Crystal record: BaMoCl6 (R-3m)

This crystal was derived from BaMoF6 (R-3m; itself a constructed crystal) by replacing F by Cl.

How was it computed?
The geometry is from PBEsol (our DFT code, 420 eV cutoff) under symmetry constraints. Single-point runs followed with SCAN+rVV10 (VASP). Values from r2SCAN (our DFT code) follow a separate relaxation.

Computing times, on virtual CPUs of a shared AMD EPYC server
Method | k-points | One run
PBEsol (our DFT code) | 7×7×7 | 73 s on 1 CPU
SCAN+rVV10 (VASP) | 7×7×7 | not given
r2SCAN (our DFT code) | 7×7×7 | 63 s on 1 CPU
PBEsol+DMFT (w2dynamics) | 6×6×6 | not given
One run is the wall time to compute the 8-atom cell from scratch, at fixed geometry with those k-points, plus any analysis of its bands, orbitals and charges, which differs between methods. DMFT's k-points and times are for primitive cells, which can have fewer atoms, and one run covers its bands and all the iterations of its loop.

A machine-learned potential finds that this structure, once disturbed, distorts and gains at least 28 meV per atom. PBEsol often misses the gap of magnetic compounds like this one. SCAN+rVV10 is the meta-GGA SCAN with nonlocal correlation for dispersion forces. Bulk BaMoCl6 was computed with parallel spins. At its relaxed geometry under PBEsol, the lower of two antiparallel starts ends about 20 meV per magnetic atom higher, and no other order was tried.

Where are the atoms?
data_BaMoCl6
_symmetry_space_group_name_H-M 'R-3m'
_symmetry_Int_Tables_number 166
_cell_length_a 9.233
_cell_length_b 9.233
_cell_length_c 8.219
_cell_angle_alpha 90
_cell_angle_beta 90
_cell_angle_gamma 120
loop_
_atom_site_label
_atom_site_fract_x
_atom_site_fract_y
_atom_site_fract_z
Cl1 0.429 0.2145 0.0026
Mo1 0 0 0.5
Ba1 0 0 0

What does the calculation predict?
Property | PBEsol | SCAN+rVV10 | r2SCAN
Formation energy (eV/atom) | −1.530 | n/a | −1.773
Spin moment per atom (μB) | 0.25 | 0.25 | 0.25
Volume per atom (Å³) | 25.28 | n/a | 26.44
Bulk modulus (GPa) | 28 | n/a | n/a

It has no band gap in PBEsol, and the states at the Fermi level are mainly Mo d. The hybrid HSE06 in our DFT code has no result, as its electronic state failed the program's own checks. The hybrid HSE06 in the program VASP has no result, as it failed a test of convergence. Dynamical mean-field theory (PBEsol+DMFT in w2dynamics; U = 3.7 eV and J = 0.53 eV on Mo d; a static U of 4 eV on Cl p) describes the paramagnet at 600 K. Such results depend on U and J, and some true Mott insulators stay metals. The paramagnet is a bad metal, in which d electrons of Mo scatter too strongly to form quasiparticles, so it has no mass enhancement. It has unscreened d moments of up to 1.8 μB.

What is known of its stability?
At 0 K, PBEsol finds it unstable, with imaginary vibration at the zone centre (down to 36i cm⁻¹).